Relaxed surfaces of NaAcS2 (I41/amd)

Miller indices refer to the conventional cell with roughly a = 5.9 Å, c = 12.4 Å. A slab's termination, or an adsorbate's site, needn't be the most stable one. Unless it was free, the lattice is the bulk crystal's, which may come from another functional.

A (001) slab (6 Ac, 6 Na and 12 S atoms), relaxed in r2SCAN+rVV10:
24
Lattice="5.947 0 0 0 5.947 0 0 0 31.4029" pbc="T T F"
S 0 4.46 7.833
Ac 2.973 4.46 7.889
S 2.973 1.487 8.063
Na 0 1.487 8.167
Na 0 4.46 10.794
S 2.973 4.46 10.778
Ac 2.973 1.487 11.022
S 0 1.487 11.161
S 2.973 1.487 14.012
Ac 0 1.487 14.139
Na 2.973 4.46 14.216
S 0 4.46 14.288
S 0 1.487 17.115
Na 2.973 1.487 17.186
Ac 0 4.46 17.264
S 2.973 4.46 17.39
S 0 4.46 20.242
Ac 2.973 4.46 20.381
Na 0 1.487 20.609
S 2.973 1.487 20.625
Na 0 4.46 23.236
S 2.973 4.46 23.34
Ac 2.973 1.487 23.514
S 0 1.487 23.57

A (100) slab (8 Ac, 8 Na and 16 S atoms), relaxed in r2SCAN+rVV10:
32
Lattice="5.947 0 0 0 12.3245 0 0 0 24.7204" pbc="T T F"
S 4.46 4.798 7.791
S 1.487 7.527 7.791
Ac 1.487 4.524 7.93
Ac 4.46 7.801 7.93
Na 4.46 1.345 8.028
S 1.487 1.631 7.979
S 4.46 10.694 7.979
Na 1.487 10.98 8.028
S 1.487 4.536 10.798
Na 4.46 4.632 10.809
Na 1.487 7.693 10.809
S 4.46 7.788 10.798
Ac 1.487 1.53 10.888
Ac 4.46 10.795 10.888
S 4.46 1.442 10.968
S 1.487 10.882 10.968
Ac 1.487 4.632 13.833
S 4.46 4.72 13.752
S 1.487 7.605 13.752
Ac 4.46 7.692 13.833
Na 4.46 1.531 13.911
S 1.487 1.626 13.923
S 4.46 10.698 13.923
Na 1.487 10.794 13.911
S 1.487 4.532 16.741
Na 4.46 4.817 16.693
Na 1.487 7.507 16.693
S 4.46 7.793 16.741
Ac 1.487 1.638 16.791
Ac 4.46 10.686 16.791
S 4.46 1.364 16.93
S 1.487 10.96 16.93

A (101) slab (6 Ac, 6 Na and 12 S atoms), relaxed in r2SCAN+rVV10:
24
Lattice="5.947 0 0 -2.9735 6.8421 0 0 0 30.529" pbc="T T F"
S 4.46 1.519 8.026
Na 1.487 1.622 8.207
Ac -1.487 4.048 9.284
S 1.487 4.191 9.333
Ac 4.46 0.059 10.521
S -1.487 6.777 10.511
S 4.46 2.783 11.864
Na 1.487 2.912 11.969
Na -1.487 5.655 13.256
S 1.487 5.731 13.308
Ac 4.46 1.565 14.588
S 1.487 1.677 14.636
S -1.487 4.254 15.893
Ac 1.487 4.365 15.941
S 4.46 0.2 17.221
Na 1.487 0.276 17.273
Na 4.46 3.019 18.56
S 1.487 3.148 18.665
Ac 1.487 5.872 20.008
S -1.487 5.996 20.018
S 4.46 1.739 21.196
Ac 1.487 1.883 21.245
Na -1.487 4.308 22.322
S 1.487 4.411 22.504

A (105) slab (10 Ac, 10 Na and 20 S atoms), relaxed in r2SCAN+rVV10:
40
Lattice="5.947 0 0 -2.9735 16.0938 0 0 0 26.616" pbc="T T F"
S 4.46 0.407 7.952
Na 1.487 0.276 8.164
Ac 4.461 7.006 8.491
S 1.488 7.212 8.509
S -1.486 13.706 8.994
Ac 1.488 13.845 8.998
S 4.461 4.558 9.641
Na 1.487 4.603 9.879
S 1.484 11.232 10.433
Ac 4.46 1.727 10.487
Na -1.487 11.387 10.53
S 1.487 1.809 10.711
S -1.486 8.382 10.965
Ac 1.488 8.463 11.269
Na -1.486 14.997 11.694
S 1.488 15.039 11.665
Na 4.46 5.577 12.327
S 1.485 5.764 12.58
Ac 1.486 12.459 13.109
S -1.487 12.463 13.262
S 4.461 2.856 13.354
Ac 1.488 2.86 13.507
S 1.488 9.555 14.035
Na -1.487 9.743 14.289
Na 4.46 0.322 14.922
S 1.485 0.28 14.951
Ac 1.485 6.856 15.347
S 4.459 6.937 15.651
S 1.486 13.51 15.905
Na 4.461 3.932 16.086
Ac -1.487 13.592 16.129
S 1.49 4.087 16.183
Na 1.486 10.716 16.737
S -1.487 10.761 16.975
Ac 1.486 1.474 17.618
S 4.46 1.613 17.622
S 1.486 8.107 18.107
Ac -1.488 8.313 18.125
Na 1.486 15.043 18.452
S -1.487 14.912 18.664
